Relaxed structures: amorphous Bi24Te76 oxide

A learned potential made each cell by melting and quenching, and DFT then relaxed it at 0 K.

A cell of the glass, with its volume free (Bi8O64Te26), relaxed in r2SCAN+rVV10:
98
Lattice="11.6545 0 0 0 11.6545 0 0 0 11.6545" pbc="T T T"
Te 5.505 2.867 0.254
Te 0.839 4.71 0.279
O 4.054 4.414 0.366
O 0.164 9.878 0.446
Bi 2.518 8.302 0.488
O 6.69 1.138 0.637
O 0.363 0.918 0.87
O 7.062 3.983 1.143
O 10.814 4.771 1.137
O 0.584 7.312 1.159
O 8.52 10.761 1.229
O 4.029 11.168 1.445
Te 7.925 9.06 1.75
O 1.554 3.994 1.94
O 2.999 6.667 1.911
Te 11.474 11.092 1.865
O 4.843 2.452 1.972
O 5.646 6.184 1.999
Te 4.013 5.134 2.126
O 9.625 8.342 2.138
Bi 2.89 1.2 2.18
Te 7.428 5.377 2.365
O 1.447 10.911 2.762
O 8.905 3.998 3.119
Bi 11.289 4.182 3.22
Te 11.288 8.011 3.5
Te 5.612 11.502 3.68
O 10.713 6.284 3.812
O 8.041 10.131 3.753
O 3.843 0.557 4.007
O 6.648 4.683 3.959
O 5.111 9.737 3.954
O 9.489 1.681 4.184
Te 7.836 2.934 4.33
O 0.475 1.754 4.732
O 7.838 7.615 4.777
O 1.292 7.889 4.807
O 3.308 3.288 4.916
O 10.337 8.932 4.907
Te 2.536 9.35 4.957
Te 10.661 0.542 5.141
O 1.005 4.796 5.114
Te 2.847 5.106 5.21
Te 5.637 7.917 5.293
O 6.24 0.585 5.357
Te 8.486 9.352 5.409
O 8.387 3.627 5.936
Bi 2.435 1.523 6.05
O 3.821 8.377 6.098
O 6.567 9.413 6.115
O 8.916 10.996 6.179
O 1.677 10.319 6.293
Bi 11.059 3.683 6.62
O 4.234 11.297 6.709
Bi 8.322 6.329 6.766
O 6.165 6.819 6.803
O 10.624 1.301 6.859
O 3.182 5.307 7.014
O 8.891 8.445 7.06
Te 5.995 0.037 7.28
O 3.704 2.686 7.544
O 1.196 2.897 7.549
Te 5.383 3.688 7.538
O 11.099 5.662 7.546
O 6.201 1.925 7.77
O 0.287 8.124 7.757
Te 11.156 9.818 8.108
O 2.345 0.598 8.305
O 7.242 4.488 8.404
O 9.971 3.383 8.523
Te 3.103 10.576 8.463
Te 9.114 1.727 8.603
Te 0.668 6.472 8.716
Te 2.518 3.468 9.001
O 8.308 6.791 9.019
O 4.873 11.377 9.07
O 4.721 4.102 9.245
O 0.877 10.449 9.182
Te 4.876 6.852 9.493
O 10.446 0.78 9.587
Bi 7.842 9.124 9.586
O 10.154 9.253 9.619
O 5.526 8.573 9.755
Te 7.895 5.232 10.004
Bi 0.887 0.994 10.237
O 11.063 6.251 10.159
O 7.813 11.311 10.22
O 8.235 2.297 10.271
O 1.076 8.116 10.454
O 6.255 5.992 10.646
O 3.031 10.616 10.611
O 3.506 6.933 10.742
O 0.543 3.21 10.857
O 4.091 1.406 11.234
Te 4.727 11.258 11.273
Te 11.068 8.02 11.42
Te 8.42 0.776 11.605
O 8.038 8.378 11.569

A cell of the glass, with its volume free (Bi8O64Te26), relaxed in r2SCAN+rVV10:
98
Lattice="11.5778 0 0 0 11.5778 0 0 0 11.5778" pbc="T T T"
O 9.155 8.228 0.048
Te 4.45 0.784 0.082
O 7.224 6.266 0.232
Te 3.401 4.156 0.324
O 2.751 0.059 0.533
O 0.018 0.871 0.519
O 1.92 2.926 0.562
Te 11.447 4.533 0.602
O 10.13 5.766 1.22
O 5.027 6.684 1.421
Te 6.68 9.271 1.512
Bi 10.724 7.975 1.587
O 10.248 10.228 1.604
Te 7.679 1.898 1.742
O 4.8 9.879 1.692
Bi 1.453 1.441 2.102
O 11.285 3.335 2.078
O 8.149 3.685 2.103
O 3.993 1.543 2.243
Te 2.977 9.409 2.222
O 7.358 10.819 2.236
O 5.288 3.902 2.254
O 1.447 6.469 2.348
Bi 6.771 5.658 2.498
O 9.304 1.466 2.59
O 6.834 8.178 3.048
Te 3.056 6.189 3.232
O 6.601 1.698 3.354
Te 4.795 2.625 3.533
O 3.572 8.082 3.491
O 2.821 10.734 3.49
O 0.109 11.498 3.613
O 2.659 3.545 3.676
O 9.437 8.633 3.722
Bi 9.887 3.387 3.791
Bi 9.428 10.996 3.802
O 0.799 8.846 3.872
O 8.526 6.123 4.331
O 0.278 2.53 4.536
O 5.581 5.736 4.494
Bi 0.008 6.911 4.822
Te 8.214 7.847 4.912
Te 0.889 10.421 4.943
Te 5.595 10.391 4.911
O 2.199 6.189 4.952
O 9.093 1.651 5.214
O 7.379 10.856 5.245
Te 1.74 3.347 5.34
O 7.167 3.627 5.444
O 4.838 0.411 5.581
O 2.625 1.624 5.595
O 10.7 10.254 5.693
Te 7.486 1.779 6.104
O 11.052 4.912 6.058
Te 6.138 5.134 6.194
O 9.692 7.646 6.276
O 4.446 4.324 6.42
O 5.29 9.292 6.419
O 0.678 7.743 6.61
Bi 2.776 7.39 7.08
Te 3.708 1.17 7.166
O 2.805 11.143 7.458
Te 10.289 8.918 7.692
O 8.451 2.139 7.783
O 2.181 5.394 7.764
Te 10.865 4.898 7.914
O 8.607 9.658 7.881
O 11.26 2.984 8.014
O 8.987 4.71 7.961
O 6.415 11.315 8.043
O 2.275 2.318 8.112
O 6.327 3.802 8.137
O 4.489 6.363 8.439
Te 6.103 9.413 8.402
Te 3.781 4.626 8.551
O 10.132 7.502 9.031
O 1.829 8.216 8.962
Te 7.811 3.395 9.146
O 4.367 9.384 9.123
O 0.432 0.443 9.166
Te 7.897 0.062 9.444
Te 0.838 2.225 9.41
O 7.289 7.255 9.478
Bi 2.526 10.511 9.54
O 3.959 0.554 9.829
O 6.972 1.676 9.96
O 2.521 4.625 10.259
O 6.865 10.286 10.289
Te 8.777 6.742 10.454
Te 1.441 7.155 10.498
O 10.55 3.702 10.776
O 5.061 5.009 10.762
Te 5.44 6.827 11.117
O 4.413 2.669 11.247
O 3.086 7.31 11.32
O 8.91 0.401 11.383
O 0.594 8.522 11.522
Te 10.553 11.04 11.503

A cell of the glass, with its volume free (Bi8O64Te26), relaxed in r2SCAN+rVV10:
98
Lattice="11.6801 0 0 0 11.6801 0 0 0 11.6801" pbc="T T T"
O 2.478 7.476 0.141
Bi 0.422 10.969 0.119
O 7.969 8.866 0.306
O 11.435 1.629 0.527
O 9.758 11.061 0.621
O 11.639 8.785 0.705
Te 9.678 2.02 1.147
O 2.349 2.554 1.248
Te 8.051 10.52 1.155
O 10.193 3.867 1.264
Te 3.549 0.88 1.486
Te 6.001 4.361 1.524
O 4.264 8.756 1.729
O 5.545 0.654 2.157
O 1.209 11.477 2.151
O 4.584 5.201 2.327
O 7.373 5.432 2.297
O 1.58 4.89 2.72
Bi 2.977 6.698 2.67
O 8.296 9.649 2.829
Te 9.307 4.888 2.989
Te 10.579 8.192 2.969
O 8.557 3.176 3.125
O 0.615 7.484 3.142
O 10.891 10.075 3.06
O 10.792 1.221 3.315
O 3.539 1.634 3.279
Te 6.25 8.236 3.259
O 5.882 3.1 3.546
Te 1.011 3.42 3.648
Te 0.233 11.474 3.818
Te 5.483 1.331 3.928
O 5.871 9.944 3.981
O 7.599 0.693 4.135
O 10.951 4.118 4.082
O 4.714 7.42 4.076
O 7.314 7.866 4.817
O 10.252 8.025 4.826
O 8.627 5.164 4.88
O 2.774 6.185 4.858
O 2.169 9.062 4.855
Bi 9.13 1.994 4.955
Bi 7.825 10.363 5.063
Te 6.569 4.58 5.411
O 10.248 11.324 5.39
O 1.462 3.712 5.525
Te 3.46 10.182 5.564
Bi 0.806 7.229 5.744
O 7.323 2.962 5.991
Te 4.115 6.862 6.04
O 4.553 8.778 6.305
Bi 8.674 6.953 6.389
O 4.945 3.923 6.494
O 3.702 1.464 6.661
O 6.296 11.065 6.697
Te 0.025 3.649 6.909
O 7.029 5.653 6.944
O 0.307 0.83 7.011
O 9.061 0.991 7.186
O 11.653 5.483 7.178
O 2.608 7.173 7.185
O 2.649 10.482 7.248
O 0.36 8.752 7.325
Te 10.521 11.385 7.377
Te 5.152 2.26 7.468
O 7.817 8.898 7.569
Te 6.275 9.877 8.156
O 1.245 3.181 8.269
Bi 2.093 0.863 8.383
Te 1.661 9.031 8.638
O 9.691 3.454 8.656
O 9.225 6.356 8.791
O 4.165 3.128 8.933
Te 3.088 4.754 8.875
O 4.686 0.398 9.144
Te 8.828 1.829 9.12
O 0.844 10.652 9.191
O 10.331 0.705 9.314
O 4.477 6.017 9.271
O 7.253 10.848 9.453
O 0.449 7.839 9.816
Te 6.405 5.566 9.862
O 6.843 7.392 9.915
Bi 8.825 8.338 10.034
Te 9.851 5.194 10.142
O 1.718 1.383 10.595
O 2.565 4.395 10.629
Te 5.757 0.537 10.67
O 8.149 4.893 10.856
O 8.896 2.222 11.099
O 9.979 6.852 11.247
O 2.573 10.198 11.434
Te 1.208 2.936 11.47
O 5.693 5.561 11.631
Te 0.571 7.208 11.603
Te 3.943 8.945 11.578
O 5.272 10.652 11.585
O 4.515 1.726 11.678

A cell of the glass, with its volume free (Bi8O64Te26), relaxed in r2SCAN+rVV10:
98
Lattice="11.677 0 0 0 11.677 0 0 0 11.677" pbc="T T T"
O 7.493 10.793 0.103
O 11.563 5.315 0.335
O 6.75 5.685 0.25
Te 5.817 10.04 0.348
Bi 4.662 6.06 0.409
O 6.301 8.219 0.381
Te 10.169 3.874 0.931
Te 0.89 1.276 0.984
O 4.574 4.004 0.972
O 2.741 1.812 1.092
O 8.522 2.505 1.113
O 1.416 7.329 1.087
Te 7.891 6.927 1.226
O 5.67 1.642 1.311
Te 6.565 3.311 1.376
O 9.015 5.232 1.631
O 11.354 9.256 1.811
Te 1.686 9.003 1.884
O 3.656 8.292 2.177
O 8.696 9.015 2.177
Te 8.461 0.615 2.548
O 0.965 2.921 2.532
O 5.323 6.148 2.581
O 10.256 0.52 3.101
Te 2.741 2.788 3.123
O 2.676 5.733 3.13
Te 0.79 6.191 3.155
Te 10.153 9.133 3.321
Te 4.209 7.207 3.63
O 10.453 7.275 3.642
O 1.383 8.056 3.572
O 2.522 0.973 3.696
O 7.925 2.093 3.654
O 5.659 8.624 3.761
O 7.535 11.268 3.919
O 0.614 10.555 4.292
Te 7.983 4.709 4.433
Te 4.091 11.458 4.354
O 5.01 1.429 4.598
O 9.821 4.502 4.792
O 1.955 3.26 4.944
Bi 11.504 0.783 4.964
O 0.691 5.9 5.047
Te 6.939 9.261 5.019
O 8.056 6.417 5.253
Bi 6.994 1.205 5.464
O 5.776 10.662 5.585
O 9.633 0.129 5.869
O 7.296 3.661 5.855
O 3.203 11.234 5.932
Bi 10.192 6.431 6.04
Te 1.066 9.637 5.966
Te 2.233 4.774 6.081
O 11.058 8.852 6.199
O 6.212 8.162 6.524
O 0.597 11.26 6.824
O 8.088 9.865 6.998
O 3.464 3.589 7.163
O 0.824 4.386 7.217
Te 9.261 2.94 7.357
Te 2.969 1.702 7.607
O 9.637 4.794 7.619
Te 9.559 10.96 7.639
O 4.89 1.547 7.793
O 3.454 6.361 7.991
O 8.608 7.322 8.016
O 8.435 0.742 8.12
Te 7.13 8.426 8.22
Te 4.99 5.254 8.312
O 1.933 8.76 8.308
O 10.736 2.372 8.478
O 7.954 3.219 8.704
Te 5.276 11.433 8.747
O 6.074 6.696 8.98
O 3.407 11.617 8.99
O 2.267 2.369 9.251
Bi 0.457 3.737 9.383
Bi 8.621 5.547 9.541
O 10.762 6.089 9.528
Te 2.924 7.766 9.512
O 8.655 10.055 9.477
Te 1.264 10.567 9.802
O 4.431 4.71 10.011
O 5.936 0.831 10.131
O 1.581 6.513 10.11
O 11.284 9.696 10.169
O 5.173 9.925 10.233
Bi 8.163 1.718 10.385
O 9.607 3.8 10.805
O 2.19 9.208 10.818
Te 11.533 6.946 11.038
Bi 4.368 2.383 11.123
O 6.578 3.207 11.137
Te 9.504 10.102 11.167
O 9.95 0.221 11.275
O 0.288 2.514 11.42
O 8.945 7.198 11.376
O 1.515 11.573 11.415

A cell of the glass, with its volume free (Bi8O64Te26), relaxed in r2SCAN+rVV10:
98
Lattice="11.7125 0 0 0 11.7125 0 0 0 11.7125" pbc="T T T"
Te 11.538 0.902 0.11
O 4.803 7.938 0.353
O 0.645 10.692 0.428
Te 9.343 5.815 0.494
O 1.688 8.471 0.483
Bi 2.933 6.752 0.838
O 1.297 1.697 0.904
O 10.884 4.928 1.07
O 6.221 11.552 1.274
O 5.012 5.102 1.477
O 10.417 9.23 1.519
Te 7.27 1.376 1.558
O 5.561 2.417 1.626
O 8.895 11.554 1.747
O 7.771 9.147 1.8
Te 0.853 9.513 1.943
Bi 3.178 0.913 2.067
O 9.812 2.449 2.203
O 2.493 10.575 2.326
O 7.849 4.363 2.517
Te 0.428 4.267 2.591
O 1.199 5.943 2.569
Te 6.642 7.285 2.729
O 3.241 7.756 2.728
Te 9.227 10.003 2.777
Te 5.367 3.925 2.886
O 3.475 3.394 2.997
O 11.439 11.144 3.18
O 7.382 1.637 3.442
O 5.705 8.781 3.51
Te 8.937 3.222 3.598
O 4.78 0.252 3.742
O 10.658 4.542 3.794
O 2.077 1.382 3.919
O 5.705 6.043 3.91
Te 3.834 9.1 3.867
O 7.98 7.594 3.993
O 1.333 3.933 4.568
O 7.479 10.782 4.586
O 10.95 1.551 4.93
Te 10.002 6.67 4.92
Te 0.242 11.675 4.915
Te 2.859 2.837 4.951
Te 6.007 0.228 5.119
O 1.144 8.625 5.056
O 3.764 7.839 5.321
Te 1.834 6.905 5.37
O 3.788 5.062 5.678
O 9.004 5.386 5.835
Bi 7.324 9.053 5.933
O 5.315 10.318 5.904
O 10.642 10.663 5.88
Te 5.33 6.021 6.045
O 11.573 6.384 6.031
O 9.527 8.216 5.967
Bi 11.376 3.258 6.288
O 6.398 4.506 6.451
O 1.708 2.631 6.654
O 3.577 0.475 6.924
Te 3.129 10.39 6.871
Bi 11.382 8.858 7.213
O 2.065 7.242 7.288
O 7.85 10.501 7.436
Te 9.346 11.676 7.613
O 11.441 1.434 7.743
O 8.167 2.644 7.923
Bi 8.049 4.842 7.852
O 4.641 6.268 8.034
O 1.514 10.516 7.954
O 10.476 4.176 8.369
O 4.071 9.834 8.444
O 10.356 10.388 8.52
Te 1.441 1.464 8.55
Te 2.894 6.027 8.705
O 9.719 7.678 8.655
Te 5.108 11.503 9.237
O 1.213 3.216 9.322
O 6.441 3.786 9.349
O 8.694 0.456 9.403
O 0.231 8.668 9.7
Te 7.879 2.21 9.789
Te 11.312 4.172 10.04
O 2.881 7.409 9.957
O 3.619 0.253 10.205
O 0.689 0.402 10.155
Te 10.119 8.617 10.186
O 6.327 1.213 10.307
Bi 1.957 9.875 10.269
O 3.848 4.898 10.385
Te 5.718 7.808 10.43
O 5.688 10.113 10.467
O 9.211 4.745 10.684
O 10.767 2.529 10.798
O 6.407 5.963 10.884
Te 5.505 4.295 10.986
O 7.452 8.24 11.023
O 10.492 7.046 11.292
Bi 7.577 10.388 11.652

A cell of the glass, with its volume free (Bi8O64Te26), relaxed in r2SCAN+rVV10:
98
Lattice="11.7196 0 0 0 11.7196 0 0 0 11.7196" pbc="T T T"
O 10.917 5.089 0.029
Bi 5.393 6.94 0.002
Te 5.774 11.019 0.015
O 9.985 11.707 -0.001
O 2.815 7.442 0.231
Te 8.631 1.262 0.393
O 10.059 2.691 0.437
O 4.216 5.225 0.577
Te 2.332 5.636 0.612
O 3.749 9.925 0.831
O 2.411 2.717 1.248
O 6.68 3.356 1.174
O 0.602 0.532 1.304
O 5.31 0.619 1.323
O 7.027 6.227 1.274
Te 2.566 0.918 1.441
O 0.534 6.979 1.361
O 6.857 10.273 1.434
Te 10.79 5.979 1.855
O 5.027 7.708 2.002
Te 5.149 3.28 2.28
Te 3.537 8.873 2.349
O 0.108 4.414 2.364
Te 11.506 10.833 2.49
O 2.576 5.625 2.593
O 8.587 7.735 3.04
O 1.454 10.259 2.962
Te 6.91 6.317 3.161
Bi 6.162 11.321 3.225
O 5.492 4.823 3.387
O 8.204 4.925 3.376
O 4.544 9.965 3.508
O 6.055 2.222 3.569
Te 1.342 4.917 3.885
O 11.149 0.247 3.959
O 11.673 6.28 4.021
O 3.159 2.239 4.079
O 10.716 9.127 4.184
O 8.124 10.294 4.246
O 8.76 1.697 4.353
Te 8.969 8.645 4.635
Bi 7.545 3.457 4.895
Te 0.967 7.98 4.934
O 2.194 6.38 5.168
Te 0.917 0.834 5.397
O 11.567 2.482 5.505
O 4.214 11.708 5.559
Te 8.836 0.393 5.708
Te 4.005 1.966 5.715
O 2.229 9.612 5.673
O 6.961 5.866 5.854
O 7.067 0.77 6.242
O 9.48 4.22 6.273
Bi 4.467 6.62 6.283
O 4.92 8.963 6.274
O 0.156 7.736 6.567
O 2.37 1.76 6.676
Te 3.628 10.23 6.73
O 0.095 0.136 6.883
Te 10.624 3.046 7.141
O 9.323 1.678 7.236
O 3.503 4.811 7.325
O 8.409 10.179 7.382
O 6.791 3.784 7.703
Te 7.421 5.548 7.653
O 3.059 7.433 7.777
Te 10.945 9.658 7.837
O 4.768 1.755 8.009
Te 6.95 9.242 8.052
O 5.702 6.271 8.168
Te 2.038 5.922 8.327
O 5.873 10.757 8.399
Bi 6.793 1.09 8.543
O 0.961 9.712 8.741
O 10.085 8.337 8.912
Bi 4.678 4.107 9.124
O 10.265 10.855 9.203
Te 3.474 1.028 9.471
O 2.911 2.772 9.733
O 0.098 4.408 9.67
O 11.155 1.945 9.809
O 9.022 4.704 9.789
O 3.121 5.558 9.839
O 1.05 7.135 9.784
O 7.375 8.94 9.886
Te 10.435 5.971 9.959
O 5.155 1.05 10.37
Te 1.774 8.767 10.393
Bi 0.07 11.704 10.48
O 6.472 5.085 10.608
O 7.878 2.521 10.756
Bi 9.327 9.205 10.81
O 7.487 0.018 10.991
Te 11.709 3.174 11.163
O 2.633 0.463 11.279
O 9.501 7.064 11.277
O 0.311 9.354 11.388
Te 7.896 4.341 11.567
